Relaxed structures from a DFT study of the reaction O-Hf(C5H5)(NMe2)(OH)* + H2O → O-Hf(C5H5)(OH)2* + HNMe2 (co-reactant's ligand exchange; following O-H* + HfCp(NMe2)3 → O-Hf(C5H5)(NMe2)2* + HNMe2 and then O-Hf(C5H5)(NMe2)2* + H2O → O-Hf(C5H5)(NMe2)(OH)* + HNMe2; the grafted Hf is bonded to one O of the surface) on α-cristobalite SiO2(101) with 4.9 single silanols per nm²

They can include metastable forms and reference structures, such as a clean host or a free molecule. Learned potentials proposed many of the starting structures, and made any amorphous part.

A slab (C7H27HfNO65Si32), relaxed in r2SCAN+rVV10 with the first 40 atoms held:
133
Lattice="12.8567 0 0 -2.0524 12.6918 0 0 0 25" pbc="T T F"
H 7.08 2.814 6
H 3.353 5.987 6
H -0.375 9.16 6
H 8.755 12.333 6
H 1.73 0.184 6.474
H 10.859 3.357 6.474
H 7.132 6.53 6.474
H 3.405 9.703 6.474
O 5.86 1.102 7.332
O 2.133 4.275 7.332
O 11.262 7.448 7.332
O 7.535 10.621 7.332
Si 6.589 2.542 7.355
Si 2.862 5.715 7.355
Si -0.866 8.888 7.355
Si 8.264 12.061 7.355
Si 2.254 0.294 7.843
O 9.266 0.518 7.774
Si 11.383 3.467 7.843
O 5.539 3.691 7.774
Si 7.656 6.64 7.843
O 1.812 6.864 7.774
Si 3.929 9.813 7.843
O 10.942 10.037 7.774
O 0 2.816 7.898
O 9.129 5.989 7.898
O 5.402 9.162 7.898
O 1.675 12.335 7.898
Si 5.232 0.017 8.345
O 2.383 1.84 8.29
Si 1.505 3.19 8.345
O 11.512 5.013 8.29
Si 10.634 6.363 8.345
O 7.785 8.186 8.29
Si 6.907 9.536 8.345
O 4.058 11.358 8.29
O 7.806 2.577 8.414
O 4.078 5.75 8.414
O 0.351 8.923 8.414
O 9.48 12.096 8.414
Si 10.773 11.237 8.846
Si 9.109 1.719 8.854
O 10.408 2.678 8.863
Si 5.379 4.893 8.853
O 6.681 5.849 8.863
Si 1.65 8.064 8.852
O 2.953 9.02 8.864
O -0.775 12.185 8.867
O 5.233 0.636 9.841
O 1.527 3.827 9.824
O 10.679 7.012 9.819
O 6.935 10.182 9.823
O 1.464 7.477 10.347
O 10.499 10.651 10.324
O 8.952 1.149 10.359
O 5.202 4.33 10.357
O 9.255 5.307 11.203
O 5.495 8.509 11.229
Si 4.612 0.403 11.317
O 0.155 2.117 11.271
Si 0.898 3.557 11.28
Si 10.018 6.733 11.255
Si 6.288 9.922 11.271
O 1.77 11.682 11.312
O -0.15 4.74 11.627
O 8.974 7.913 11.602
O 5.276 11.12 11.643
O 3.618 1.618 11.696
Si 11.066 10.799 11.829
Si 9.451 1.353 11.889
Si 5.703 4.538 11.884
Si 1.949 7.68 11.878
O -0.326 10.135 11.896
O 10.922 0.74 12.139
O 7.178 3.925 12.11
O 3.428 7.074 12.111
O -1.634 12.35 12.249
O 9.561 2.917 12.278
O 5.825 6.106 12.267
O 2.058 9.238 12.276
Si 1.163 10.587 12.347
O 5.808 0.418 12.409
Si 12.484 1.06 12.389
O 2.071 3.625 12.383
Si 8.724 4.292 12.356
O 11.174 6.751 12.387
Si 4.968 7.469 12.359
O 7.459 9.92 12.388
Si -0.364 5.887 12.75
Si 8.766 9.039 12.747
O 8.396 0.58 12.838
Si 3.387 2.78 12.811
O 0.912 6.877 12.832
O 10.055 10.015 12.828
Si 5.082 12.263 12.776
O 4.672 3.767 12.853
O 8.94 5.011 13.808
O 5.153 8.173 13.824
O 1.164 11.181 13.826
O -0.119 1.694 13.869
H 0.775 1.578 14.228
H 9.841 4.961 14.157
O -0.717 5.203 14.188
H 6.052 8.155 14.181
O 8.431 8.315 14.169
O 4.886 11.58 14.241
O 3.024 2.194 14.266
H 8.71 7.396 14.259
H 4.896 10.617 14.257
H -0.27 4.378 14.404
H 3.675 1.689 14.802
H 3.128 9.021 15.149
H -1.413 10.73 15.139
H 10.406 12.14 15.347
Hf 1.333 11.614 15.722
O 4.49 0.555 15.792
H 5.446 0.632 15.82
C -1.669 11.538 15.83
H 0.599 8.56 15.896
C 2.636 9.454 16.008
N -0.502 12.346 16.141
C 1.296 9.212 16.402
H 0.464 1.375 16.687
H 10.752 11.082 16.732
C 3.199 10.37 16.921
H 4.199 10.776 16.878
C 1.251 0.717 17.079
H 2.138 1.328 17.262
C 1.037 9.971 17.57
C 2.211 10.697 17.884
H 0.895 0.326 18.045
H 0.105 10.003 18.114
H 2.331 11.385 18.708

A slab (C7H27HfNO65Si32), relaxed in r2SCAN+rVV10 with the first 40 atoms held:
133
Lattice="12.8567 0 0 -2.0524 12.6918 0 0 0 25" pbc="T T F"
H 7.08 2.814 6
H 3.353 5.987 6
H -0.375 9.16 6
H 8.755 12.333 6
H 1.73 0.184 6.474
H 10.859 3.357 6.474
H 7.132 6.53 6.474
H 3.405 9.703 6.474
O 5.86 1.102 7.332
O 2.133 4.275 7.332
O 11.262 7.448 7.332
O 7.535 10.621 7.332
Si 6.589 2.542 7.355
Si 2.862 5.715 7.355
Si -0.866 8.888 7.355
Si 8.264 12.061 7.355
Si 2.254 0.294 7.843
O 9.266 0.518 7.774
Si 11.383 3.467 7.843
O 5.539 3.691 7.774
Si 7.656 6.64 7.843
O 1.812 6.864 7.774
Si 3.929 9.813 7.843
O 10.942 10.037 7.774
O 0 2.816 7.898
O 9.129 5.989 7.898
O 5.402 9.162 7.898
O 1.675 12.335 7.898
Si 5.232 0.017 8.345
O 2.383 1.84 8.29
Si 1.505 3.19 8.345
O 11.512 5.013 8.29
Si 10.634 6.363 8.345
O 7.785 8.186 8.29
Si 6.907 9.536 8.345
O 4.058 11.358 8.29
O 7.806 2.577 8.414
O 4.078 5.75 8.414
O 0.351 8.923 8.414
O 9.48 12.096 8.414
Si 9.102 1.719 8.847
Si 5.382 4.896 8.846
Si 10.774 11.239 8.849
O 10.409 2.67 8.865
O 6.682 5.852 8.863
Si 1.649 8.065 8.859
O 2.953 9.018 8.864
O -0.773 12.187 8.867
O 1.554 3.785 9.847
O 10.68 7.011 9.82
O 6.949 10.18 9.819
O 5.247 0.61 9.852
O 8.858 1.15 10.334
O 5.218 4.328 10.348
O 10.517 10.678 10.339
O 1.457 7.501 10.363
O 9.298 5.275 11.205
O 5.474 8.508 11.2
Si 4.636 0.363 11.327
O 0.138 2.087 11.274
Si 0.914 3.504 11.301
Si 10.036 6.713 11.262
Si 6.277 9.915 11.253
O 1.773 11.656 11.335
O -0.111 4.709 11.634
O 8.978 7.876 11.624
O 5.268 11.121 11.599
O 3.652 1.596 11.689
Si 9.416 1.314 11.842
O 10.878 0.648 11.938
Si 5.736 4.557 11.864
Si 1.939 7.679 11.902
Si 11.046 10.816 11.858
O -0.343 10.163 11.962
O 7.202 3.933 12.103
O 3.424 7.076 12.107
O 5.837 6.122 12.246
O 9.573 2.87 12.255
Si 4.964 7.477 12.346
O 2.025 9.229 12.343
O -1.684 12.354 12.347
O 5.808 0.373 12.445
Si 12.382 1.051 12.37
O 2.067 3.522 12.444
Si 8.759 4.258 12.353
O 11.204 6.735 12.384
O 7.438 9.889 12.378
Si 1.158 10.597 12.405
Si 8.745 9.018 12.747
O 8.395 0.558 12.834
Si 3.449 2.762 12.789
O 4.69 3.791 12.823
Si -0.35 5.848 12.759
O 10.027 10.001 12.824
Si 5.099 12.22 12.781
O 0.92 6.847 12.851
O 12.435 1.763 13.818
O 8.981 4.958 13.811
O 5.152 8.184 13.806
O 1.183 11.234 13.873
H 9.885 4.919 14.154
O -0.713 5.131 14.178
H 6.055 8.193 14.153
O 8.4 8.325 14.18
H 4.828 10.536 14.208
O 4.991 11.486 14.219
O 3.283 2.151 14.297
H -0.412 4.221 14.291
H 8.741 7.437 14.334
H 0.078 1.277 14.524
H -0.985 8.957 14.477
H 4.036 1.68 14.675
H 1.897 1.314 15.091
O 1.304 0.612 15.429
C -0.925 9.452 15.435
H 10.125 10.749 15.436
Hf 0.332 11.656 15.603
C 11.011 10.396 15.941
H 3.019 10.773 16.079
H 0.968 8.645 16.287
C 0.109 9.292 16.39
H 3.968 12.138 16.639
N 1.873 12.447 16.651
C 3.036 11.589 16.81
C -1.385 10.819 17.212
H 3.014 1.444 17.497
C -0.179 10.134 17.495
C 3.892 0.813 17.64
H 4.787 1.447 17.567
H 3.075 11.143 17.815
H -1.861 11.556 17.842
H 0.419 10.237 18.388
H 3.864 0.414 18.665

A slab (C7H27HfNO65Si32), relaxed in r2SCAN+rVV10 with the first 40 atoms held:
133
Lattice="12.8567 0 0 -2.0524 12.6918 0 0 0 25" pbc="T T F"
H 7.08 2.814 6
H 3.353 5.987 6
H -0.375 9.16 6
H 8.755 12.333 6
H 1.73 0.184 6.474
H 10.859 3.357 6.474
H 7.132 6.53 6.474
H 3.405 9.703 6.474
O 5.86 1.102 7.332
O 2.133 4.275 7.332
O 11.262 7.448 7.332
O 7.535 10.621 7.332
Si 6.589 2.542 7.355
Si 2.862 5.715 7.355
Si -0.866 8.888 7.355
Si 8.264 12.061 7.355
Si 2.254 0.294 7.843
O 9.266 0.518 7.774
Si 11.383 3.467 7.843
O 5.539 3.691 7.774
Si 7.656 6.64 7.843
O 1.812 6.864 7.774
Si 3.929 9.813 7.843
O 10.942 10.037 7.774
O 0 2.816 7.898
O 9.129 5.989 7.898
O 5.402 9.162 7.898
O 1.675 12.335 7.898
Si 5.232 0.017 8.345
O 2.383 1.84 8.29
Si 1.505 3.19 8.345
O 11.512 5.013 8.29
Si 10.634 6.363 8.345
O 7.785 8.186 8.29
Si 6.907 9.536 8.345
O 4.058 11.358 8.29
O 7.806 2.577 8.414
O 4.078 5.75 8.414
O 0.351 8.923 8.414
O 9.48 12.096 8.414
Si 5.383 4.897 8.843
Si 10.774 11.239 8.845
Si 9.105 1.718 8.852
O 10.409 2.673 8.864
O 6.682 5.852 8.863
Si 1.649 8.065 8.857
O 2.952 9.019 8.863
O -0.774 12.188 8.867
O 1.537 3.791 9.843
O 10.687 7.017 9.817
O 6.951 10.187 9.815
O 5.213 0.606 9.859
O 8.901 1.151 10.347
O 5.227 4.324 10.344
O 10.515 10.659 10.326
O 1.462 7.486 10.355
O 9.322 5.272 11.197
O 5.458 8.538 11.197
O 0.166 2.087 11.316
Si 0.912 3.519 11.303
Si 10.043 6.718 11.257
Si 6.279 9.932 11.251
Si 4.631 0.381 11.355
O 1.759 11.682 11.404
O -0.125 4.713 11.641
O 8.968 7.865 11.613
O 5.284 11.147 11.597
O 3.657 1.618 11.749
Si 5.765 4.586 11.846
Si 11.063 10.785 11.837
Si 9.452 1.321 11.862
Si 1.956 7.672 11.889
O -0.331 10.119 11.927
O 10.914 0.667 12.004
O 7.221 3.944 12.094
O 3.438 7.057 12.092
O 5.877 6.154 12.202
O 9.593 2.88 12.269
Si 4.971 7.486 12.333
O 2.054 9.224 12.31
O -1.649 12.321 12.317
O 5.832 0.398 12.44
Si 12.44 1.026 12.408
O 2.089 3.583 12.415
Si 8.778 4.266 12.352
O 11.208 6.751 12.382
O 7.443 9.891 12.372
Si 1.151 10.568 12.422
Si 8.744 9.009 12.736
O 8.419 0.569 12.846
Si 3.466 2.834 12.793
O 4.714 3.853 12.826
Si -0.347 5.864 12.757
O 0.932 6.85 12.843
O 10.038 9.978 12.802
Si 5.116 12.241 12.784
O 8.991 4.975 13.806
O 5.145 8.165 13.805
O 12.571 1.674 13.88
O 1.13 11.119 13.92
H 6.05 8.219 14.142
H 9.893 4.938 14.155
O -0.713 5.171 14.188
O 8.398 8.32 14.169
H 4.702 10.597 14.233
O 5.016 11.508 14.223
O 3.337 2.306 14.339
H 8.737 7.432 14.325
H -0.353 4.293 14.355
H 0.29 1.204 14.538
H -0.975 8.835 14.539
H 4.052 2.595 14.911
H 10.169 10.829 15.08
H 2.157 1.249 15.184
H 4.409 0.327 15.36
O 1.544 0.549 15.474
C -1.043 9.376 15.472
Hf 0.312 11.439 15.694
C 10.906 10.428 15.758
H 3.765 12.399 16.185
C 4.779 0.017 16.347
C -0.235 9.177 16.618
H 0.567 8.459 16.709
N 1.923 11.619 16.887
H 4.771 0.899 17.005
C -1.706 10.872 17.077
C -0.648 10.103 17.608
H 10.644 11.686 17.571
H 3.56 10.74 17.866
C 2.527 11.056 18.069
H 1.973 10.182 18.41
H -0.225 10.215 18.594
H 2.566 11.781 18.894

A slab (C7H27HfNO65Si32), relaxed in r2SCAN+rVV10 with the first 40 atoms held:
133
Lattice="12.8567 0 0 -2.0524 12.6918 0 0 0 25" pbc="T T F"
H 7.08 2.814 6
H 3.353 5.987 6
H -0.375 9.16 6
H 8.755 12.333 6
H 1.73 0.184 6.474
H 10.859 3.357 6.474
H 7.132 6.53 6.474
H 3.405 9.703 6.474
O 5.86 1.102 7.332
O 2.133 4.275 7.332
O 11.262 7.448 7.332
O 7.535 10.621 7.332
Si 6.589 2.542 7.355
Si 2.862 5.715 7.355
Si -0.866 8.888 7.355
Si 8.264 12.061 7.355
Si 2.254 0.294 7.843
O 9.266 0.518 7.774
Si 11.383 3.467 7.843
O 5.539 3.691 7.774
Si 7.656 6.64 7.843
O 1.812 6.864 7.774
Si 3.929 9.813 7.843
O 10.942 10.037 7.774
O 0 2.816 7.898
O 9.129 5.989 7.898
O 5.402 9.162 7.898
O 1.675 12.335 7.898
Si 5.232 0.017 8.345
O 2.383 1.84 8.29
Si 1.505 3.19 8.345
O 11.512 5.013 8.29
Si 10.634 6.363 8.345
O 7.785 8.186 8.29
Si 6.907 9.536 8.345
O 4.058 11.358 8.29
O 7.806 2.577 8.414
O 4.078 5.75 8.414
O 0.351 8.923 8.414
O 9.48 12.096 8.414
Si 9.11 1.722 8.848
Si 10.772 11.237 8.846
O 10.408 2.681 8.862
Si 5.377 4.891 8.855
O 6.679 5.847 8.864
Si 1.649 8.064 8.852
O 2.954 9.017 8.866
O -0.775 12.184 8.867
O 5.279 0.644 9.835
O 1.545 3.826 9.826
O 10.679 7.011 9.821
O 6.903 10.15 9.838
O 8.96 1.148 10.345
O 1.451 7.484 10.349
O 10.487 10.665 10.328
O 5.187 4.319 10.356
O 0.154 2.105 11.234
O 9.206 5.342 11.198
O 1.803 11.628 11.197
Si 4.637 0.353 11.287
Si 0.906 3.538 11.273
Si 10.008 6.745 11.256
Si 6.293 9.939 11.316
O 5.513 8.515 11.365
O 3.601 1.546 11.646
O -0.137 4.721 11.628
O 8.995 7.946 11.61
O 5.298 11.15 11.68
Si 11.065 10.817 11.827
Si 9.45 1.383 11.871
Si 5.681 4.498 11.89
Si 1.928 7.674 11.883
O -0.324 10.156 11.869
O 10.914 0.754 12.135
O 7.165 3.903 12.1
O 3.401 7.06 12.114
O 9.584 2.955 12.227
Si 8.706 4.301 12.341
O 5.774 6.06 12.298
O 2.028 9.227 12.305
Si 1.173 10.608 12.289
O -1.639 12.366 12.258
O 5.77 0.357 12.438
Si 12.472 1.074 12.373
O 2.071 3.561 12.394
O 11.166 6.726 12.389
Si 4.936 7.433 12.422
O 7.499 9.962 12.394
O 8.375 0.663 12.816
Si 3.383 2.686 12.772
O 4.659 3.679 12.843
Si -0.374 5.86 12.752
O 0.892 6.866 12.836
Si 8.785 9.063 12.764
Si 5.105 12.292 12.827
O 10.089 10.023 12.85
O 1.205 11.306 13.728
O -0.13 1.747 13.838
O 8.91 5.002 13.802
O 5.04 8.03 13.943
H 0.791 1.741 14.137
O 3.01 2.018 14.211
H 9.801 4.937 14.171
O -0.704 5.161 14.187
O 8.445 8.34 14.181
H -0.364 4.27 14.326
H 8.734 7.427 14.289
H 5.934 8.22 14.259
H -0.7 8.906 14.251
O 5.09 11.707 14.316
H 3.425 1.19 14.49
H 4.442 11.038 14.627
H 3.787 9.149 15.066
C -0.331 9.074 15.252
O 3.364 9.965 15.369
H 1.247 7.525 15.47
Hf 1.564 10.689 15.575
C 0.69 8.344 15.9
H -1.566 10.798 15.931
C -0.788 10.079 16.143
H 3.813 12.538 16.24
H 5.101 1.431 16.372
N 1.711 12.487 16.522
C 5.074 0.399 16.748
H 2.731 1.597 16.886
H 1.74 0.14 17.004
C 2.731 0.548 17.21
C 0.87 8.896 17.191
C -0.048 9.963 17.345
H 5.315 0.434 17.82
H 1.594 8.57 17.923
H -0.152 10.586 18.22
H 2.885 0.541 18.299

A slab (C7H29HfNO66Si32), relaxed in r2SCAN+rVV10 with the first 40 atoms held:
136
Lattice="12.8567 0 0 -2.0524 12.6918 0 0 0 25" pbc="T T F"
H 7.08 2.814 6
H 3.353 5.987 6
H -0.375 9.16 6
H 8.755 12.333 6
H 1.73 0.184 6.474
H 10.859 3.357 6.474
H 7.132 6.53 6.474
H 3.405 9.703 6.474
O 5.86 1.102 7.332
O 2.133 4.275 7.332
O 11.262 7.448 7.332
O 7.535 10.621 7.332
Si 6.589 2.542 7.355
Si 2.862 5.715 7.355
Si -0.866 8.888 7.355
Si 8.264 12.061 7.355
Si 2.254 0.294 7.843
O 9.266 0.518 7.774
Si 11.383 3.467 7.843
O 5.539 3.691 7.774
Si 7.656 6.64 7.843
O 1.812 6.864 7.774
Si 3.929 9.813 7.843
O 10.942 10.037 7.774
O 0 2.816 7.898
O 9.129 5.989 7.898
O 5.402 9.162 7.898
O 1.675 12.335 7.898
Si 5.232 0.017 8.345
O 2.383 1.84 8.29
Si 1.505 3.19 8.345
O 11.512 5.013 8.29
Si 10.634 6.363 8.345
O 7.785 8.186 8.29
Si 6.907 9.536 8.345
O 4.058 11.358 8.29
O 7.806 2.577 8.414
O 4.078 5.75 8.414
O 0.351 8.923 8.414
O 9.48 12.096 8.414
Si 10.772 11.239 8.839
Si 9.11 1.722 8.851
O 10.409 2.679 8.862
Si 5.376 4.892 8.862
O 6.681 5.846 8.863
Si 1.644 8.063 8.85
O 2.955 9.011 8.867
O -0.773 12.184 8.868
O 5.295 0.649 9.834
O 1.553 3.832 9.822
O 10.695 7.009 9.819
O 6.915 10.105 9.86
O 1.392 7.487 10.338
O 10.475 10.665 10.315
O 8.963 1.154 10.355
O 5.191 4.34 10.372
O 0.185 2.083 11.211
O 9.256 5.301 11.185
O 1.891 11.569 11.163
Si 4.675 0.317 11.288
Si 0.932 3.518 11.27
Si 10.044 6.711 11.254
Si 6.347 9.879 11.355
O 5.573 8.465 11.455
O -0.12 4.683 11.649
O 9.018 7.899 11.622
O 3.613 1.472 11.68
O 5.356 11.097 11.717
O -0.282 10.141 11.759
Si -1.744 10.811 11.787
Si 9.475 1.367 11.878
Si 5.683 4.49 11.913
O 3.404 6.996 11.949
Si 1.933 7.635 11.854
O 10.946 0.743 12.117
O 7.181 3.91 12.088
Si 1.204 10.569 12.238
O -1.596 12.353 12.235
O 9.587 2.932 12.268
Si 8.721 4.291 12.341
O 2.043 9.181 12.314
O 5.817 0.318 12.436
Si 12.507 1.057 12.353
O 2.106 3.527 12.378
O 5.745 6.028 12.399
O 11.203 6.706 12.382
O 7.572 9.92 12.424
Si 4.881 7.398 12.471
O 8.427 0.612 12.834
Si 3.4 2.638 12.783
O 4.692 3.608 12.843
Si -0.346 5.832 12.764
O 0.928 6.825 12.839
Si 8.88 9.036 12.759
O 10.167 10.01 12.827
Si 5.147 12.257 12.833
O 1.162 11.308 13.656
O -0.096 1.726 13.82
O 8.918 5.028 13.788
O 4.741 7.978 13.968
H 0.829 1.737 14.112
O 2.991 2.01 14.227
H 9.808 4.973 14.162
O -0.696 5.148 14.2
H 8.697 7.365 14.239
O 8.713 8.331 14.222
H -0.688 8.854 14.2
H -0.36 4.257 14.35
O 5.108 11.664 14.333
H 5.476 8.438 14.473
H 3.397 1.204 14.585
H 4.363 11.087 14.639
H 3.622 9.213 15.043
H 6.267 10.257 15.093
C -0.359 9.078 15.204
H 7.31 9.104 15.161
O 6.403 9.349 15.407
O 3.276 10.066 15.354
H 1.263 7.596 15.544
Hf 1.465 10.775 15.529
H -1.673 10.786 15.764
C 0.661 8.412 15.919
C -0.88 10.103 16.034
H 3.713 12.626 16.258
H 5.027 1.53 16.419
N 1.599 12.611 16.42
C 4.959 0.484 16.747
H 1.609 0.283 16.8
H 2.633 1.721 16.833
C 2.593 0.656 17.092
C 0.777 9.024 17.19
C -0.182 10.064 17.266
H 5.143 0.466 17.83
H 1.484 8.755 17.96
H -0.343 10.717 18.111
H 2.678 0.578 18.185

A slab (C7H29HfNO66Si32), relaxed in r2SCAN+rVV10 with the first 40 atoms held:
136
Lattice="12.8567 0 0 -2.0524 12.6918 0 0 0 25" pbc="T T F"
H 7.08 2.814 6
H 3.353 5.987 6
H -0.375 9.16 6
H 8.755 12.333 6
H 1.73 0.184 6.474
H 10.859 3.357 6.474
H 7.132 6.53 6.474
H 3.405 9.703 6.474
O 5.86 1.102 7.332
O 2.133 4.275 7.332
O 11.262 7.448 7.332
O 7.535 10.621 7.332
Si 6.589 2.542 7.355
Si 2.862 5.715 7.355
Si -0.866 8.888 7.355
Si 8.264 12.061 7.355
Si 2.254 0.294 7.843
O 9.266 0.518 7.774
Si 11.383 3.467 7.843
O 5.539 3.691 7.774
Si 7.656 6.64 7.843
O 1.812 6.864 7.774
Si 3.929 9.813 7.843
O 10.942 10.037 7.774
O 0 2.816 7.898
O 9.129 5.989 7.898
O 5.402 9.162 7.898
O 1.675 12.335 7.898
Si 5.232 0.017 8.345
O 2.383 1.84 8.29
Si 1.505 3.19 8.345
O 11.512 5.013 8.29
Si 10.634 6.363 8.345
O 7.785 8.186 8.29
Si 6.907 9.536 8.345
O 4.058 11.358 8.29
O 7.806 2.577 8.414
O 4.078 5.75 8.414
O 0.351 8.923 8.414
O 9.48 12.096 8.414
Si 1.644 8.064 8.849
Si 10.779 11.24 8.845
Si 9.108 1.722 8.852
O 10.409 2.678 8.861
Si 5.376 4.891 8.859
O 6.679 5.847 8.864
O 2.954 9.012 8.867
O -0.773 12.191 8.865
O 5.313 0.645 9.829
O 1.538 3.844 9.817
O 10.675 7.016 9.817
O 6.89 10.11 9.859
O 1.376 7.488 10.331
O 10.556 10.675 10.34
O 8.952 1.156 10.355
O 5.19 4.317 10.361
O 0.13 2.142 11.221
O 9.195 5.363 11.206
O 1.847 11.645 11.231
Si 4.664 0.377 11.276
Si 0.89 3.571 11.261
Si 10.009 6.76 11.256
Si 6.309 9.937 11.359
O 5.515 8.536 11.499
O 3.607 1.569 11.57
O -0.144 4.751 11.629
O 9.009 7.974 11.61
O 5.343 11.182 11.699
Si 1.923 7.656 11.842
Si -1.732 10.866 11.84
Si 9.444 1.398 11.88
Si 5.67 4.505 11.9
O 3.384 6.986 11.928
O -0.265 10.224 11.969
O 10.91 0.768 12.136
O 7.157 3.911 12.115
O 9.575 2.971 12.231
Si 8.695 4.319 12.348
O 5.755 6.059 12.318
O 2.079 9.21 12.255
Si 1.265 10.606 12.332
O -1.611 12.424 12.254
O 5.784 0.411 12.442
Si 12.464 1.113 12.365
O 2.065 3.581 12.373
O 11.167 6.752 12.384
O 7.54 9.983 12.418
Si 4.856 7.401 12.456
Si 3.37 2.687 12.714
O 8.384 0.675 12.846
O 4.646 3.667 12.844
Si -0.373 5.892 12.757
O 0.899 6.883 12.836
Si 8.85 9.102 12.757
O 10.126 10.088 12.846
Si 5.1 12.314 12.84
O -0.145 1.792 13.829
O 8.899 5.027 13.807
O 1.403 11.277 13.793
O 4.713 7.865 13.989
H 3.206 0.951 14.07
H 0.78 1.805 14.115
O 2.992 1.893 14.099
H 9.801 5.004 14.156
O -0.73 5.194 14.186
H 8.618 7.433 14.238
O 8.659 8.397 14.216
H -0.379 4.312 14.345
O 5.005 11.633 14.29
H 5.381 8.434 14.49
H 3.301 8.4 14.915
H 6.016 10.274 14.964
H 4.245 11.729 14.977
H 7.172 9.218 15.092
H -1.396 11.114 15.066
O 6.252 9.402 15.337
O 2.657 8.937 15.413
Hf 1.728 10.566 15.623
H 4.448 0.957 15.802
H -0.747 8.658 15.924
C -0.785 10.887 15.928
N 3.284 11.787 16.286
H 6.109 1.058 16.378
C -0.442 9.59 16.379
C 5.158 0.526 16.507
H 1.824 0.211 16.696
C -0.171 11.827 16.785
H 4.383 10.176 17.096
H 5.192 11.744 17.197
C 4.22 11.239 17.271
H 4.794 0.737 17.522
C 0.38 9.729 17.526
C 0.553 11.113 17.773
H 0.818 8.92 18.091
H 3.85 11.38 18.295
H 1.131 11.547 18.575

A slab (C7H29HfNO66Si32), relaxed in r2SCAN+rVV10 with the first 40 atoms held:
136
Lattice="12.8567 0 0 -2.0524 12.6918 0 0 0 25" pbc="T T F"
H 7.08 2.814 6
H 3.353 5.987 6
H -0.375 9.16 6
H 8.755 12.333 6
H 1.73 0.184 6.474
H 10.859 3.357 6.474
H 7.132 6.53 6.474
H 3.405 9.703 6.474
O 5.86 1.102 7.332
O 2.133 4.275 7.332
O 11.262 7.448 7.332
O 7.535 10.621 7.332
Si 6.589 2.542 7.355
Si 2.862 5.715 7.355
Si -0.866 8.888 7.355
Si 8.264 12.061 7.355
Si 2.254 0.294 7.843
O 9.266 0.518 7.774
Si 11.383 3.467 7.843
O 5.539 3.691 7.774
Si 7.656 6.64 7.843
O 1.812 6.864 7.774
Si 3.929 9.813 7.843
O 10.942 10.037 7.774
O 0 2.816 7.898
O 9.129 5.989 7.898
O 5.402 9.162 7.898
O 1.675 12.335 7.898
Si 5.232 0.017 8.345
O 2.383 1.84 8.29
Si 1.505 3.19 8.345
O 11.512 5.013 8.29
Si 10.634 6.363 8.345
O 7.785 8.186 8.29
Si 6.907 9.536 8.345
O 4.058 11.358 8.29
O 7.806 2.577 8.414
O 4.078 5.75 8.414
O 0.351 8.923 8.414
O 9.48 12.096 8.414
Si 1.651 8.066 8.849
Si 10.773 11.237 8.849
Si 9.11 1.721 8.851
O 10.408 2.68 8.862
Si 5.378 4.892 8.851
O 6.678 5.851 8.863
O 2.953 9.022 8.866
O -0.773 12.183 8.868
O 5.229 0.616 9.845
O 1.551 3.837 9.817
O 10.685 7.015 9.817
O 6.891 10.172 9.834
O 5.202 4.305 10.344
O 1.472 7.476 10.343
O 10.502 10.665 10.336
O 8.965 1.152 10.354
O 0.198 2.082 11.217
O 9.221 5.334 11.188
Si 4.625 0.413 11.331
Si 0.908 3.537 11.258
Si 10.017 6.74 11.252
O 5.489 8.541 11.332
Si 6.287 9.952 11.314
O 1.795 11.684 11.396
O -0.178 4.69 11.587
O 8.999 7.936 11.605
O 3.619 1.632 11.664
O 5.291 11.149 11.73
Si 11.072 10.808 11.841
Si 9.477 1.384 11.875
Si 5.706 4.517 11.868
Si 1.946 7.65 11.878
O -0.319 10.147 11.901
O 10.946 0.765 12.125
O 7.18 3.9 12.096
O 3.426 7.055 12.128
O 9.598 2.954 12.238
O 5.838 6.091 12.219
Si 8.719 4.302 12.339
O 2.028 9.202 12.316
O -1.625 12.354 12.28
O 5.831 0.465 12.405
Si 12.507 1.075 12.37
O 2.057 3.611 12.386
O 11.179 6.722 12.382
Si 4.968 7.434 12.391
O 7.497 9.952 12.387
Si 1.162 10.578 12.393
Si -0.374 5.823 12.724
O 8.428 0.642 12.838
Si 3.385 2.773 12.802
O 4.663 3.772 12.842
O 0.913 6.803 12.796
Si 8.782 9.052 12.757
Si 5.109 12.332 12.83
O 10.084 10.012 12.854
O -0.091 1.769 13.825
O 8.925 5.017 13.793
O 5.137 8.005 13.918
O 1.154 11.102 13.912
H 0.828 1.763 14.133
O 3.055 2.145 14.244
H 9.816 4.944 14.163
O -0.706 5.117 14.153
H 6.05 8.13 14.216
O 8.426 8.318 14.168
H -0.57 8.467 14.197
H -0.369 4.223 14.285
H 8.719 7.405 14.268
O 4.976 11.83 14.353
H 4.422 11.073 14.641
H 3.83 1.762 14.753
H 3.997 9.03 14.991
H 5.835 0.838 15.084
H 1.51 7.105 15.235
C -0.182 8.553 15.201
O 3.483 9.768 15.36
O 5.081 1.171 15.587
Hf 1.616 10.247 15.626
C 0.915 7.845 15.747
H 4.709 0.356 16.012
H -1.508 10.111 16.075
H -0.036 12.664 16.148
C -0.679 9.428 16.197
N 1.735 11.83 16.927
C 1.093 8.283 17.083
C 0.553 12.672 17.07
H 2.886 1.024 17.263
C 0.105 9.256 17.363
H 1.86 7.941 17.762
H -0.09 12.337 17.895
H 3.395 11.14 18.015
C 2.528 11.79 18.147
H -0.02 9.785 18.296
H 4.95 0.099 18.405
H 1.942 11.419 19.001
